Relaxed surfaces of Zr3Si2S (Pmmn)

Miller indices refer to the conventional cell with roughly a = 3.7 Å, b = 3.8 Å, c = 15.3 Å. A slab's termination, or an adsorbate's site, needn't be the most stable one. Unless it was free, the lattice is the bulk crystal's, which may come from another functional.

A (001) slab (2 S, 4 Si and 6 Zr atoms), relaxed in RPBE:
12
Lattice="3.7478 0 0 0 3.7649 0 0 0 28.1023" pbc="T T F"
S 0.937 2.824 7.416
Zr 2.811 0.941 8.067
Zr 0.937 2.824 10.1
Si 2.811 0.941 10.76
Si 2.811 2.824 12.325
Zr 0.937 0.941 13.006
Zr 2.811 2.824 15.096
Si 0.937 0.941 15.778
Si 0.937 2.824 17.342
Zr 2.811 0.941 18.002
Zr 0.937 2.824 20.036
S 2.811 0.941 20.686

A (001) slab with O added as an adsorbate (1 O, 8 S, 16 Si and 24 Zr atoms), relaxed in RPBE with the first 24 atoms held:
49
Lattice="0 7.5297 0 -7.4956 -3.7649 0 0 0 28.1023" pbc="T T F"
S -6.559 -0.941 6.166
S -2.811 -0.941 6.166
S -6.559 2.824 6.166
S -2.811 2.824 6.166
Zr -4.685 0.941 6.817
Zr -0.937 0.941 6.817
Zr -4.685 4.706 6.817
Zr -0.937 4.706 6.817
Zr -6.559 -0.941 8.85
Zr -2.811 -0.941 8.85
Zr -6.559 2.824 8.85
Zr -2.811 2.824 8.85
Si -4.685 0.941 9.51
Si -0.937 0.941 9.51
Si -4.685 4.706 9.51
Si -0.937 4.706 9.51
Si -4.685 -0.941 11.075
Si -4.685 2.824 11.075
Si -0.937 2.824 11.075
Si -0.937 6.589 11.075
Zr -6.559 -2.824 11.756
Zr -6.559 0.941 11.756
Zr -2.811 0.941 11.756
Zr -2.811 4.706 11.756
Zr -4.689 -0.941 13.841
Zr -4.692 2.824 13.849
Zr -0.933 2.824 13.841
Zr -0.93 6.589 13.849
Si -6.559 -2.815 14.534
Si -6.559 0.933 14.534
Si -2.811 0.941 14.535
Si -2.811 4.706 14.535
Si -6.559 -0.941 16.134
Si -2.818 -0.941 16.109
Si -6.559 2.824 16.112
Si -2.804 2.824 16.109
Zr -0.947 0.931 16.755
Zr -4.674 0.952 16.755
Zr -4.674 4.695 16.755
Zr -0.947 4.717 16.755
Zr -2.859 -0.941 18.804
Zr -6.559 2.824 18.802
Zr -2.763 2.824 18.804
S -0.995 0.87 19.416
S -4.627 1.013 19.416
S -4.627 4.635 19.416
S -0.995 4.777 19.416
Zr -6.559 -0.941 19.519
O -6.559 -0.941 21.283

A (001) slab (8 S, 16 Si and 24 Zr atoms), relaxed in RPBE with the first 24 atoms held:
48
Lattice="0 7.5297 0 -7.4956 -3.7649 0 0 0 28.1023" pbc="T T F"
S -6.559 -0.941 6.166
S -2.811 -0.941 6.166
S -6.559 2.824 6.166
S -2.811 2.824 6.166
Zr -4.685 0.941 6.817
Zr -0.937 0.941 6.817
Zr -4.685 4.706 6.817
Zr -0.937 4.706 6.817
Zr -6.559 -0.941 8.85
Zr -2.811 -0.941 8.85
Zr -6.559 2.824 8.85
Zr -2.811 2.824 8.85
Si -4.685 0.941 9.51
Si -0.937 0.941 9.51
Si -4.685 4.706 9.51
Si -0.937 4.706 9.51
Si -4.685 -0.941 11.075
Si -4.685 2.824 11.075
Si -0.937 2.824 11.075
Si -0.937 6.589 11.075
Zr -6.559 -2.824 11.756
Zr -6.559 0.941 11.756
Zr -2.811 0.941 11.756
Zr -2.811 4.706 11.756
Zr -4.685 -0.941 13.848
Zr -4.685 2.824 13.848
Zr -0.937 2.824 13.848
Zr -0.937 6.589 13.848
Si -6.559 -2.824 14.532
Si -6.559 0.941 14.532
Si -2.811 0.941 14.532
Si -2.811 4.706 14.532
Si -6.559 -0.941 16.09
Si -2.811 -0.941 16.09
Si -6.559 2.824 16.09
Si -2.811 2.824 16.09
Zr -4.685 0.941 16.758
Zr -0.937 0.941 16.758
Zr -4.685 4.706 16.758
Zr -0.937 4.706 16.758
Zr -6.559 -0.941 18.787
Zr -2.811 -0.941 18.787
Zr -6.559 2.824 18.787
Zr -2.811 2.824 18.787
S -4.684 0.941 19.449
S -0.937 0.941 19.449
S -4.684 4.706 19.449
S -0.937 4.706 19.449
